Relaxed structures from a DFT study of an adlayer of atomic P on Mo/Si-terminated tetragonal MoSi2(110)

They can include metastable forms and reference structures, such as a clean host or a free molecule. Learned potentials proposed many of the starting structures, and made any amorphous part.

A slab (Mo28PSi56), relaxed in rev-vdW-DF2 with the first 42 atoms held:
85
Lattice="12.0174 0 0 -6.0044 10.4182 0 0 0 22.5" pbc="T T F"
Si 10.746 0.245 6
Mo 8.155 0.744 6
Si 5.564 1.243 6
Si 3.021 1.733 6
Mo 0.43 2.232 6
Si 9.857 2.732 6
Si 7.314 3.222 6
Mo 4.723 3.721 6
Si 2.132 4.22 6
Si -0.411 4.71 6
Mo -3.002 5.209 6
Si 6.424 5.708 6
Si 3.881 6.198 6
Mo 1.29 6.697 6
Si -1.301 7.197 6
Si -3.844 7.686 6
Mo 5.583 8.186 6
Si 2.992 8.685 6
Si 0.449 9.175 6
Mo -2.142 9.674 6
Si -4.733 10.173 6
Mo 0 0 8.274
Si 9.426 0.499 8.274
Si 6.884 0.989 8.274
Mo 4.293 1.488 8.274
Si 1.702 1.988 8.274
Si -0.841 2.477 8.274
Mo 8.585 2.977 8.274
Si 5.994 3.476 8.274
Si 3.451 3.966 8.274
Mo 0.86 4.465 8.274
Si -1.731 4.964 8.274
Si 7.744 5.454 8.274
Mo 5.153 5.953 8.274
Si 2.562 6.452 8.274
Si 0.019 6.942 8.274
Mo -2.572 7.441 8.274
Si 6.854 7.941 8.274
Si 4.312 8.431 8.274
Mo 1.721 8.93 8.274
Si -0.871 9.429 8.274
Si -3.413 9.919 8.274
Mo 8.155 0.741 10.505
Mo 0.432 2.228 10.516
Mo 4.723 3.715 10.52
Si -0.396 4.706 10.535
Si 6.409 5.712 10.535
Mo 1.29 6.703 10.52
Mo 5.581 8.191 10.517
Mo -2.141 9.678 10.505
Si 10.743 0.248 10.564
Si 5.568 1.241 10.563
Si 3.021 1.73 10.57
Si 9.854 2.725 10.59
Si 7.315 3.215 10.59
Si 2.143 4.218 10.563
Mo -3.002 5.209 10.567
Si 3.87 6.201 10.563
Si -1.301 7.204 10.59
Si -3.841 7.694 10.59
Si 2.992 8.689 10.57
Si 0.446 9.178 10.564
Si -4.73 10.171 10.564
Mo 0 0.001 12.713
Mo 4.295 1.458 12.716
Mo 0.884 4.46 12.702
Mo 5.129 5.959 12.702
Mo 1.718 8.961 12.716
Si 9.404 0.525 12.798
Si 6.915 1.013 12.797
Si 1.681 1.989 12.822
Si -0.793 2.475 12.841
Mo 8.591 3.003 12.774
Si 3.49 3.954 12.837
Si -1.602 4.939 12.796
Si 7.616 5.48 12.795
Si 2.523 6.465 12.837
Mo -2.577 7.415 12.775
Si 6.806 7.943 12.841
Si 4.332 8.43 12.822
Si -0.901 9.406 12.798
Si -3.39 9.894 12.798
Si 5.949 3.481 12.852
Si 0.064 6.938 12.852
P -3.002 5.21 14.524

A slab (Mo28PSi56), relaxed in rev-vdW-DF2 with the first 42 atoms held:
85
Lattice="12.0174 0 0 -6.0044 10.4182 0 0 0 22.5" pbc="T T F"
Si 10.746 0.245 6
Mo 8.155 0.744 6
Si 5.564 1.243 6
Si 3.021 1.733 6
Mo 0.43 2.232 6
Si 9.857 2.732 6
Si 7.314 3.222 6
Mo 4.723 3.721 6
Si 2.132 4.22 6
Si -0.411 4.71 6
Mo -3.002 5.209 6
Si 6.424 5.708 6
Si 3.881 6.198 6
Mo 1.29 6.697 6
Si -1.301 7.197 6
Si -3.844 7.686 6
Mo 5.583 8.186 6
Si 2.992 8.685 6
Si 0.449 9.175 6
Mo -2.142 9.674 6
Si -4.733 10.173 6
Mo 0 0 8.274
Si 9.426 0.499 8.274
Si 6.884 0.989 8.274
Mo 4.293 1.488 8.274
Si 1.702 1.988 8.274
Si -0.841 2.477 8.274
Mo 8.585 2.977 8.274
Si 5.994 3.476 8.274
Si 3.451 3.966 8.274
Mo 0.86 4.465 8.274
Si -1.731 4.964 8.274
Si 7.744 5.454 8.274
Mo 5.153 5.953 8.274
Si 2.562 6.452 8.274
Si 0.019 6.942 8.274
Mo -2.572 7.441 8.274
Si 6.854 7.941 8.274
Si 4.312 8.431 8.274
Mo 1.721 8.93 8.274
Si -0.871 9.429 8.274
Si -3.413 9.919 8.274
Mo 8.148 0.742 10.526
Mo 0.424 2.214 10.501
Mo 4.729 3.739 10.501
Mo -2.995 5.211 10.526
Mo 1.29 6.699 10.544
Mo 5.583 8.186 10.509
Mo -2.142 9.672 10.544
Si 10.739 0.24 10.559
Si 5.564 1.269 10.557
Si 3.013 1.747 10.551
Si 9.854 2.721 10.563
Si 7.317 3.232 10.563
Si 2.14 4.206 10.55
Si -0.411 4.684 10.556
Si 6.431 5.713 10.559
Si 3.877 6.206 10.576
Si -1.299 7.197 10.593
Si -3.839 7.685 10.581
Si 2.987 8.686 10.581
Si 0.447 9.174 10.592
Si -4.729 10.165 10.577
Mo 4.259 1.563 12.698
Mo 8.585 2.977 12.714
Mo 0.895 4.39 12.697
Mo 5.177 5.981 12.711
Mo 5.989 10.391 12.712
Si 9.392 0.475 12.82
Si 6.905 1.044 12.843
Si 1.669 1.919 12.808
Si -0.815 2.458 12.807
Si 5.968 3.495 12.807
Si 3.484 4.035 12.808
Si -1.75 4.91 12.841
Si 7.779 5.478 12.819
Si 0.045 6.678 12.799
Mo -2.531 7.416 12.777
Si 6.856 7.94 12.802
Si 4.311 8.432 12.803
Mo 1.68 8.955 12.777
Si -0.893 9.695 12.798
Si 2.559 6.426 12.883
Si -3.41 9.945 12.884
P -0.427 8.185 14.347

A slab (Mo28P3Si56), relaxed in rev-vdW-DF2 with the first 42 atoms held:
87
Lattice="12.0174 0 0 -6.0044 10.4182 0 0 0 22.5" pbc="T T F"
Si 10.746 0.245 6
Mo 8.155 0.744 6
Si 5.564 1.243 6
Si 3.021 1.733 6
Mo 0.43 2.232 6
Si 9.857 2.732 6
Si 7.314 3.222 6
Mo 4.723 3.721 6
Si 2.132 4.22 6
Si -0.411 4.71 6
Mo -3.002 5.209 6
Si 6.424 5.708 6
Si 3.881 6.198 6
Mo 1.29 6.697 6
Si -1.301 7.197 6
Si -3.844 7.686 6
Mo 5.583 8.186 6
Si 2.992 8.685 6
Si 0.449 9.175 6
Mo -2.142 9.674 6
Si -4.733 10.173 6
Mo 0 0 8.274
Si 9.426 0.499 8.274
Si 6.884 0.989 8.274
Mo 4.293 1.488 8.274
Si 1.702 1.988 8.274
Si -0.841 2.477 8.274
Mo 8.585 2.977 8.274
Si 5.994 3.476 8.274
Si 3.451 3.966 8.274
Mo 0.86 4.465 8.274
Si -1.731 4.964 8.274
Si 7.744 5.454 8.274
Mo 5.153 5.953 8.274
Si 2.562 6.452 8.274
Si 0.019 6.942 8.274
Mo -2.572 7.441 8.274
Si 6.854 7.941 8.274
Si 4.312 8.431 8.274
Mo 1.721 8.93 8.274
Si -0.871 9.429 8.274
Si -3.413 9.919 8.274
Si 10.737 0.255 10.55
Mo 8.157 0.755 10.484
Mo 0.433 2.236 10.52
Mo 4.72 3.728 10.529
Si -0.401 4.704 10.548
Si 6.415 5.707 10.547
Mo 1.295 6.696 10.535
Mo 5.579 8.181 10.518
Si 3.002 8.708 10.546
Si 0.452 9.187 10.522
Mo -2.147 9.669 10.536
Si -4.743 10.168 10.531
Si 5.572 1.24 10.567
Si 3.017 1.715 10.572
Si 9.858 2.729 10.584
Si 7.306 3.22 10.598
Si 2.141 4.22 10.581
Mo 9.014 5.194 10.552
Si 3.876 6.196 10.583
Si -1.301 7.189 10.602
Si -3.843 7.68 10.592
Mo 11.997 0.004 12.687
Mo 4.31 1.389 12.736
Mo 1.718 9.009 12.679
Si 9.398 0.539 12.779
Si 6.919 1.04 12.792
Si -0.799 2.494 12.834
Mo 8.597 3.007 12.77
Si 3.476 3.68 12.773
Mo 0.917 4.445 12.759
Si -1.606 4.985 12.799
Si 7.638 5.512 12.795
Mo 5.109 5.97 12.758
Si 2.544 6.716 12.784
Mo -2.578 7.432 12.777
Si 6.791 7.942 12.848
Si 4.338 8.48 12.824
Si -0.794 9.327 12.776
Si -3.521 9.883 12.786
Si 1.655 1.938 12.851
Si 5.968 3.439 12.879
Si 0.059 6.953 12.895
P 3.014 5.201 14.313
P 8.989 5.084 14.537
P -2.123 9.74 14.535

A slab (Mo28P3Si56), relaxed in rev-vdW-DF2 with the first 42 atoms held:
87
Lattice="12.0174 0 0 -6.0044 10.4182 0 0 0 22.5" pbc="T T F"
Si 10.746 0.245 6
Mo 8.155 0.744 6
Si 5.564 1.243 6
Si 3.021 1.733 6
Mo 0.43 2.232 6
Si 9.857 2.732 6
Si 7.314 3.222 6
Mo 4.723 3.721 6
Si 2.132 4.22 6
Si -0.411 4.71 6
Mo -3.002 5.209 6
Si 6.424 5.708 6
Si 3.881 6.198 6
Mo 1.29 6.697 6
Si -1.301 7.197 6
Si -3.844 7.686 6
Mo 5.583 8.186 6
Si 2.992 8.685 6
Si 0.449 9.175 6
Mo -2.142 9.674 6
Si -4.733 10.173 6
Mo 0 0 8.274
Si 9.426 0.499 8.274
Si 6.884 0.989 8.274
Mo 4.293 1.488 8.274
Si 1.702 1.988 8.274
Si -0.841 2.477 8.274
Mo 8.585 2.977 8.274
Si 5.994 3.476 8.274
Si 3.451 3.966 8.274
Mo 0.86 4.465 8.274
Si -1.731 4.964 8.274
Si 7.744 5.454 8.274
Mo 5.153 5.953 8.274
Si 2.562 6.452 8.274
Si 0.019 6.942 8.274
Mo -2.572 7.441 8.274
Si 6.854 7.941 8.274
Si 4.312 8.431 8.274
Mo 1.721 8.93 8.274
Si -0.871 9.429 8.274
Si -3.413 9.919 8.274
Mo 8.155 0.749 10.52
Si 5.562 1.233 10.547
Mo 0.423 2.247 10.529
Mo 4.728 3.712 10.524
Mo 1.292 6.69 10.517
Si -1.277 7.223 10.536
Si -3.837 7.709 10.506
Mo 5.577 8.17 10.548
Si 2.982 8.681 10.531
Mo -2.142 9.69 10.481
Si 10.738 0.231 10.564
Si 2.998 1.736 10.564
Si 9.857 2.732 10.598
Si 7.314 3.22 10.6
Si 2.139 4.217 10.589
Si -0.41 4.707 10.589
Mo -2.998 5.203 10.557
Si 6.422 5.692 10.607
Si 3.884 6.181 10.596
Si 0.446 9.18 10.55
Si -4.734 10.182 10.563
Mo 4.261 1.47 12.685
Mo -2.545 7.542 12.655
Mo 1.716 8.929 12.689
Mo 6.002 10.346 12.726
Si 9.39 0.465 12.838
Si 6.888 0.959 12.817
Si -0.866 2.23 12.778
Mo 8.576 2.927 12.801
Si 5.922 3.289 12.799
Si 3.443 3.957 12.846
Mo 0.838 4.487 12.765
Si -1.69 5.252 12.815
Si 7.853 5.666 12.822
Mo 5.185 5.977 12.798
Si 2.545 6.439 12.828
Si 0.069 6.999 12.839
Si 6.965 7.961 12.781
Si 4.196 8.393 12.806
Si -0.881 9.464 12.783
Si -3.406 9.952 12.796
Si 1.667 1.949 12.871
P -1.255 3.739 14.358
P 6.899 4.458 14.413
P 5.597 8.205 14.544

A slab (Mo28P3Si56), relaxed in rev-vdW-DF2 with the first 42 atoms held:
87
Lattice="12.0174 0 0 -6.0044 10.4182 0 0 0 22.5" pbc="T T F"
Si 10.746 0.245 6
Mo 8.155 0.744 6
Si 5.564 1.243 6
Si 3.021 1.733 6
Mo 0.43 2.232 6
Si 9.857 2.732 6
Si 7.314 3.222 6
Mo 4.723 3.721 6
Si 2.132 4.22 6
Si -0.411 4.71 6
Mo -3.002 5.209 6
Si 6.424 5.708 6
Si 3.881 6.198 6
Mo 1.29 6.697 6
Si -1.301 7.197 6
Si -3.844 7.686 6
Mo 5.583 8.186 6
Si 2.992 8.685 6
Si 0.449 9.175 6
Mo -2.142 9.674 6
Si -4.733 10.173 6
Mo 0 0 8.274
Si 9.426 0.499 8.274
Si 6.884 0.989 8.274
Mo 4.293 1.488 8.274
Si 1.702 1.988 8.274
Si -0.841 2.477 8.274
Mo 8.585 2.977 8.274
Si 5.994 3.476 8.274
Si 3.451 3.966 8.274
Mo 0.86 4.465 8.274
Si -1.731 4.964 8.274
Si 7.744 5.454 8.274
Mo 5.153 5.953 8.274
Si 2.562 6.452 8.274
Si 0.019 6.942 8.274
Mo -2.572 7.441 8.274
Si 6.854 7.941 8.274
Si 4.312 8.431 8.274
Mo 1.721 8.93 8.274
Si -0.871 9.429 8.274
Si -3.413 9.919 8.274
Mo 8.147 0.737 10.548
Si 5.554 1.246 10.54
Mo 0.431 2.24 10.502
Mo 4.722 3.714 10.502
Si -0.402 4.707 10.54
Mo -2.994 5.217 10.548
Mo 1.291 6.688 10.503
Mo -2.142 9.684 10.503
Si 10.755 0.247 10.554
Si 3.009 1.736 10.555
Si 9.852 2.729 10.595
Si 7.318 3.225 10.595
Si 2.143 4.218 10.555
Si 6.415 5.707 10.554
Si 3.874 6.196 10.582
Si -1.286 7.201 10.58
Si -3.825 7.687 10.553
Mo 5.583 8.186 10.557
Si 2.974 8.684 10.553
Si 0.435 9.171 10.58
Si -4.726 10.176 10.582
Mo 4.264 1.499 12.7
Mo 0.889 4.455 12.7
Mo 5.141 5.981 12.741
Mo -2.549 7.403 12.742
Mo 1.698 8.97 12.742
Mo 6.025 10.391 12.741
Si 9.505 0.518 12.816
Si 6.784 1.051 12.804
Si 1.667 1.971 12.798
Si -0.784 2.453 12.828
Mo 8.585 2.977 12.777
Si 5.937 3.502 12.828
Si 3.486 3.983 12.798
Si -1.631 4.904 12.804
Si 7.665 5.437 12.816
Si 2.515 6.487 12.824
Si 0.069 6.946 12.83
Si 6.965 7.922 12.809
Si 4.201 8.45 12.809
Si -0.921 9.427 12.83
Si -3.367 9.885 12.824
P 5.583 8.187 14.549
P 8.096 0.665 14.567
P -2.943 5.29 14.567

A slab (Mo28P7Si56), relaxed in rev-vdW-DF2 with the first 42 atoms held:
91
Lattice="12.0174 0 0 -6.0044 10.4182 0 0 0 22.5" pbc="T T F"
Si 10.746 0.245 6
Mo 8.155 0.744 6
Si 5.564 1.243 6
Si 3.021 1.733 6
Mo 0.43 2.232 6
Si 9.857 2.732 6
Si 7.314 3.222 6
Mo 4.723 3.721 6
Si 2.132 4.22 6
Si -0.411 4.71 6
Mo -3.002 5.209 6
Si 6.424 5.708 6
Si 3.881 6.198 6
Mo 1.29 6.697 6
Si -1.301 7.197 6
Si -3.844 7.686 6
Mo 5.583 8.186 6
Si 2.992 8.685 6
Si 0.449 9.175 6
Mo -2.142 9.674 6
Si -4.733 10.173 6
Mo 0 0 8.274
Si 9.426 0.499 8.274
Si 6.884 0.989 8.274
Mo 4.293 1.488 8.274
Si 1.702 1.988 8.274
Si -0.841 2.477 8.274
Mo 8.585 2.977 8.274
Si 5.994 3.476 8.274
Si 3.451 3.966 8.274
Mo 0.86 4.465 8.274
Si -1.731 4.964 8.274
Si 7.744 5.454 8.274
Mo 5.153 5.953 8.274
Si 2.562 6.452 8.274
Si 0.019 6.942 8.274
Mo -2.572 7.441 8.274
Si 6.854 7.941 8.274
Si 4.312 8.431 8.274
Mo 1.721 8.93 8.274
Si -0.871 9.429 8.274
Si -3.413 9.919 8.274
Mo 8.154 0.744 10.525
Mo 0.429 2.232 10.525
Mo 4.722 3.72 10.525
Mo -3.003 5.209 10.525
Mo 1.29 6.697 10.525
Mo 5.582 8.185 10.525
Mo -2.143 9.674 10.525
Si 10.747 0.244 10.556
Si 5.562 1.244 10.557
Si 3.022 1.732 10.556
Si 9.854 2.732 10.557
Si 7.315 3.221 10.556
Si 2.13 4.221 10.557
Si -0.41 4.709 10.556
Si 6.422 5.709 10.557
Si 3.882 6.197 10.556
Si -1.303 7.197 10.557
Si -3.843 7.685 10.556
Si 2.989 8.685 10.557
Si 0.45 9.174 10.556
Si -4.736 10.174 10.557
Mo 4.291 1.487 12.722
Mo 8.584 2.975 12.722
Mo 0.859 4.463 12.721
Mo 5.151 5.952 12.721
Mo -2.574 7.441 12.721
Mo 1.718 8.929 12.722
Mo 6.011 10.417 12.722
Si 9.473 0.49 12.819
Si 6.834 0.996 12.819
Si 1.748 1.978 12.819
Si -0.892 2.483 12.819
Si 6.04 3.466 12.819
Si 3.401 3.972 12.819
Si -1.684 4.955 12.819
Si 7.694 5.46 12.819
Si 2.609 6.443 12.819
Si -0.031 6.949 12.819
Si 6.901 7.931 12.819
Si 4.262 8.437 12.819
Si -0.824 9.42 12.819
Si -3.463 9.925 12.819
P 8.153 0.74 14.612
P 0.427 2.229 14.611
P 4.719 3.718 14.612
P 9.013 5.205 14.611
P 1.289 6.694 14.611
P 5.583 8.181 14.612
P -2.143 9.67 14.611

A slab (Mo28P7Si56), relaxed in rev-vdW-DF2 with the first 42 atoms held:
91
Lattice="12.0174 0 0 -6.0044 10.4182 0 0 0 22.5" pbc="T T F"
Si 10.746 0.245 6
Mo 8.155 0.744 6
Si 5.564 1.243 6
Si 3.021 1.733 6
Mo 0.43 2.232 6
Si 9.857 2.732 6
Si 7.314 3.222 6
Mo 4.723 3.721 6
Si 2.132 4.22 6
Si -0.411 4.71 6
Mo -3.002 5.209 6
Si 6.424 5.708 6
Si 3.881 6.198 6
Mo 1.29 6.697 6
Si -1.301 7.197 6
Si -3.844 7.686 6
Mo 5.583 8.186 6
Si 2.992 8.685 6
Si 0.449 9.175 6
Mo -2.142 9.674 6
Si -4.733 10.173 6
Mo 0 0 8.274
Si 9.426 0.499 8.274
Si 6.884 0.989 8.274
Mo 4.293 1.488 8.274
Si 1.702 1.988 8.274
Si -0.841 2.477 8.274
Mo 8.585 2.977 8.274
Si 5.994 3.476 8.274
Si 3.451 3.966 8.274
Mo 0.86 4.465 8.274
Si -1.731 4.964 8.274
Si 7.744 5.454 8.274
Mo 5.153 5.953 8.274
Si 2.562 6.452 8.274
Si 0.019 6.942 8.274
Mo -2.572 7.441 8.274
Si 6.854 7.941 8.274
Si 4.312 8.431 8.274
Mo 1.721 8.93 8.274
Si -0.871 9.429 8.274
Si -3.413 9.919 8.274
Mo 8.156 0.746 10.53
Si 5.567 1.232 10.548
Si 3.014 1.706 10.533
Mo 0.435 2.252 10.547
Si 7.324 3.219 10.541
Mo 4.729 3.718 10.508
Si 2.112 4.24 10.522
Mo -3.002 5.209 10.536
Mo 1.291 6.692 10.501
Si 2.995 8.695 10.535
Si 0.44 9.176 10.54
Mo -2.145 9.672 10.532
Si 10.753 0.244 10.561
Si 9.858 2.736 10.556
Si -0.413 4.721 10.562
Si 6.413 5.707 10.561
Si 3.875 6.192 10.599
Si -1.29 7.195 10.6
Si -3.834 7.681 10.566
Mo 5.575 8.16 10.555
Si -4.741 10.161 10.562
Si 3.39 3.804 12.607
Mo -0.001 -0.001 12.722
Mo 4.292 1.505 12.727
Mo 8.58 3.004 12.712
Mo -2.564 7.434 12.743
Mo 1.715 8.992 12.68
Si 9.495 0.521 12.827
Si 6.821 1.04 12.818
Si 1.74 1.891 12.826
Si -0.913 2.493 12.838
Si 6.054 3.498 12.771
Mo 0.929 4.441 12.775
Si -1.639 4.961 12.828
Si 7.692 5.497 12.809
Mo 5.091 5.943 12.817
Si 2.492 6.642 12.772
Si 6.91 7.93 12.846
Si 4.239 8.503 12.843
Si -0.794 9.399 12.846
Si -3.468 9.9 12.841
Si 0.052 6.959 12.88
P 2.959 5.09 14.448
P 8.134 0.706 14.598
P 0.443 2.315 14.612
P 4.655 3.291 14.617
P -2.999 5.202 14.599
P 5.543 8.111 14.62
P -2.116 9.685 14.623

A slab (Mo28P10Si56), relaxed in rev-vdW-DF2 with the first 42 atoms held:
94
Lattice="12.0174 0 0 -6.0044 10.4182 0 0 0 22.5" pbc="T T F"
Si 10.746 0.245 6
Mo 8.155 0.744 6
Si 5.564 1.243 6
Si 3.021 1.733 6
Mo 0.43 2.232 6
Si 9.857 2.732 6
Si 7.314 3.222 6
Mo 4.723 3.721 6
Si 2.132 4.22 6
Si -0.411 4.71 6
Mo -3.002 5.209 6
Si 6.424 5.708 6
Si 3.881 6.198 6
Mo 1.29 6.697 6
Si -1.301 7.197 6
Si -3.844 7.686 6
Mo 5.583 8.186 6
Si 2.992 8.685 6
Si 0.449 9.175 6
Mo -2.142 9.674 6
Si -4.733 10.173 6
Mo 0 0 8.274
Si 9.426 0.499 8.274
Si 6.884 0.989 8.274
Mo 4.293 1.488 8.274
Si 1.702 1.988 8.274
Si -0.841 2.477 8.274
Mo 8.585 2.977 8.274
Si 5.994 3.476 8.274
Si 3.451 3.966 8.274
Mo 0.86 4.465 8.274
Si -1.731 4.964 8.274
Si 7.744 5.454 8.274
Mo 5.153 5.953 8.274
Si 2.562 6.452 8.274
Si 0.019 6.942 8.274
Mo -2.572 7.441 8.274
Si 6.854 7.941 8.274
Si 4.312 8.431 8.274
Mo 1.721 8.93 8.274
Si -0.871 9.429 8.274
Si -3.413 9.919 8.274
Si 10.743 0.236 10.532
Mo 8.15 0.735 10.531
Si 5.571 1.243 10.536
Si 3.016 1.732 10.532
Mo 0.428 2.231 10.525
Mo 4.724 3.722 10.525
Si 2.137 4.221 10.532
Si -0.419 4.71 10.536
Mo -2.998 5.218 10.531
Si 6.427 5.718 10.533
Mo 1.298 6.696 10.539
Mo 5.583 8.185 10.537
Mo -2.149 9.676 10.539
Si 9.853 2.729 10.551
Si 7.317 3.225 10.55
Si 3.873 6.202 10.555
Si -1.303 7.207 10.562
Si -3.851 7.69 10.565
Si 2.999 8.681 10.565
Si 0.451 9.164 10.562
Si -4.725 10.169 10.555
Mo 0.003 0.013 12.717
Mo 4.309 1.518 12.704
Mo 8.585 2.978 12.703
Mo 0.843 4.436 12.705
Mo 5.149 5.941 12.717
Si 9.491 0.527 12.802
Si 6.825 1.055 12.824
Si 1.776 1.97 12.802
Si -0.908 2.485 12.829
Si 6.059 3.47 12.828
Si 3.377 3.985 12.803
Si -1.673 4.9 12.825
Si 7.679 5.427 12.802
Si -0.001 6.885 12.82
Mo -2.562 7.387 12.756
Mo 1.71 8.986 12.758
Si -0.854 9.488 12.821
Si 2.621 6.471 12.905
Si 6.886 7.921 12.913
Si 4.282 8.451 12.9
Si -3.472 9.904 12.905
P 8.175 0.786 14.598
P 0.448 2.205 14.592
P 4.704 3.746 14.593
P 8.995 5.171 14.598
P 3.799 0.147 14.746
P 1.352 5.812 14.742
P 5.427 7.112 14.864
P 0.737 8.023 14.887
P -1.598 8.354 14.887
P 5.744 9.255 14.861

A slab (Mo28P10Si56), relaxed in rev-vdW-DF2 with the first 42 atoms held:
94
Lattice="12.0174 0 0 -6.0044 10.4182 0 0 0 22.5" pbc="T T F"
Si 10.746 0.245 6
Mo 8.155 0.744 6
Si 5.564 1.243 6
Si 3.021 1.733 6
Mo 0.43 2.232 6
Si 9.857 2.732 6
Si 7.314 3.222 6
Mo 4.723 3.721 6
Si 2.132 4.22 6
Si -0.411 4.71 6
Mo -3.002 5.209 6
Si 6.424 5.708 6
Si 3.881 6.198 6
Mo 1.29 6.697 6
Si -1.301 7.197 6
Si -3.844 7.686 6
Mo 5.583 8.186 6
Si 2.992 8.685 6
Si 0.449 9.175 6
Mo -2.142 9.674 6
Si -4.733 10.173 6
Mo 0 0 8.274
Si 9.426 0.499 8.274
Si 6.884 0.989 8.274
Mo 4.293 1.488 8.274
Si 1.702 1.988 8.274
Si -0.841 2.477 8.274
Mo 8.585 2.977 8.274
Si 5.994 3.476 8.274
Si 3.451 3.966 8.274
Mo 0.86 4.465 8.274
Si -1.731 4.964 8.274
Si 7.744 5.454 8.274
Mo 5.153 5.953 8.274
Si 2.562 6.452 8.274
Si 0.019 6.942 8.274
Mo -2.572 7.441 8.274
Si 6.854 7.941 8.274
Si 4.312 8.431 8.274
Mo 1.721 8.93 8.274
Si -0.871 9.429 8.274
Si -3.413 9.919 8.274
Si 10.743 0.244 10.536
Mo 8.15 0.737 10.533
Mo 0.434 2.226 10.525
Si 9.853 2.727 10.545
Si 2.138 4.221 10.534
Si -0.417 4.71 10.523
Mo 9.013 5.208 10.516
Mo 1.282 6.697 10.521
Mo 5.587 8.174 10.541
Si 2.989 8.676 10.538
Si 0.441 9.168 10.539
Mo -2.143 9.668 10.528
Si -4.721 10.168 10.539
Si 5.558 1.246 10.558
Si 3.03 1.731 10.556
Si 7.314 3.22 10.552
Mo 4.729 3.755 10.564
Si 6.419 5.726 10.568
Si 3.882 6.216 10.575
Si -1.3 7.195 10.562
Si -3.831 7.676 10.565
Mo 4.293 1.478 12.715
Mo 8.586 2.973 12.705
Mo 0.85 4.434 12.695
Mo -2.561 7.423 12.732
Mo 1.732 8.933 12.715
Mo 6.015 10.409 12.719
Si 9.487 0.517 12.816
Si 6.82 1.012 12.832
Si 1.774 1.967 12.826
Si -0.912 2.485 12.813
Si 3.377 3.929 12.84
Si -1.673 4.925 12.768
Si 7.712 5.403 12.787
Si 2.519 6.408 12.828
Si 6.941 7.989 12.842
Si 4.269 8.511 12.812
Si -0.812 9.432 12.806
Si -3.453 9.941 12.827
Si 6.054 3.431 12.855
Mo 5.121 5.952 12.864
Si -0.043 6.934 12.89
P 8.168 0.778 14.607
P 0.417 2.193 14.59
P 4.716 3.752 14.634
P -2.953 5.179 14.586
P -2.121 9.655 14.614
P 0.918 5.642 14.835
P 1.377 7.764 14.834
P 5.751 9.246 14.848
P 6.457 6.897 14.925
P 4.317 7.314 14.93

A slab (Mo28P10Si56), relaxed in rev-vdW-DF2 with the first 42 atoms held:
94
Lattice="12.0174 0 0 -6.0044 10.4182 0 0 0 22.5" pbc="T T F"
Si 10.746 0.245 6
Mo 8.155 0.744 6
Si 5.564 1.243 6
Si 3.021 1.733 6
Mo 0.43 2.232 6
Si 9.857 2.732 6
Si 7.314 3.222 6
Mo 4.723 3.721 6
Si 2.132 4.22 6
Si -0.411 4.71 6
Mo -3.002 5.209 6
Si 6.424 5.708 6
Si 3.881 6.198 6
Mo 1.29 6.697 6
Si -1.301 7.197 6
Si -3.844 7.686 6
Mo 5.583 8.186 6
Si 2.992 8.685 6
Si 0.449 9.175 6
Mo -2.142 9.674 6
Si -4.733 10.173 6
Mo 0 0 8.274
Si 9.426 0.499 8.274
Si 6.884 0.989 8.274
Mo 4.293 1.488 8.274
Si 1.702 1.988 8.274
Si -0.841 2.477 8.274
Mo 8.585 2.977 8.274
Si 5.994 3.476 8.274
Si 3.451 3.966 8.274
Mo 0.86 4.465 8.274
Si -1.731 4.964 8.274
Si 7.744 5.454 8.274
Mo 5.153 5.953 8.274
Si 2.562 6.452 8.274
Si 0.019 6.942 8.274
Mo -2.572 7.441 8.274
Si 6.854 7.941 8.274
Si 4.312 8.431 8.274
Mo 1.721 8.93 8.274
Si -0.871 9.429 8.274
Si -3.413 9.919 8.274
Mo 8.163 0.748 10.528
Si 5.562 1.245 10.541
Si 3.015 1.732 10.544
Mo 0.432 2.229 10.533
Si 9.864 2.741 10.533
Mo -2.998 5.209 10.527
Si 3.87 6.192 10.521
Mo 1.288 6.695 10.516
Si -1.296 7.19 10.534
Si -3.844 7.677 10.535
Si 2.983 8.686 10.544
Si 0.449 9.178 10.547
Mo -2.146 9.671 10.532
Si 10.746 0.241 10.557
Si 7.312 3.223 10.551
Mo 4.726 3.741 10.56
Si 2.121 4.226 10.565
Si -0.411 4.707 10.561
Si 6.432 5.699 10.579
Mo 5.571 8.155 10.552
Si -4.739 10.177 10.555
Mo 0.005 0.026 12.726
Mo 4.286 1.483 12.713
Mo 8.589 2.976 12.722
Mo 0.852 4.479 12.734
Mo -2.564 7.463 12.724
Mo 1.721 8.927 12.704
Si 9.491 0.492 12.85
Si 6.827 0.975 12.798
Si 1.781 1.992 12.841
Si -0.896 2.486 12.789
Si 3.406 3.924 12.811
Mo 5.2 5.991 12.835
Si 2.607 6.475 12.773
Si -0.022 6.98 12.786
Si 6.92 7.996 12.79
Si 4.228 8.483 12.804
Si -0.801 9.421 12.826
Si -3.479 9.96 12.825
Si 6.067 3.446 12.857
Si -1.671 4.977 12.869
Si 7.765 5.468 12.893
P 8.116 0.679 14.61
P 0.401 2.192 14.591
P 1.293 6.664 14.588
P -2.149 9.679 14.598
P 5.54 8.042 14.659
P 5.047 2.795 14.778
P 8.926 4.144 14.839
P -2.726 6.298 14.861
P 4.025 4.863 14.973
P 5.993 5.85 15.178
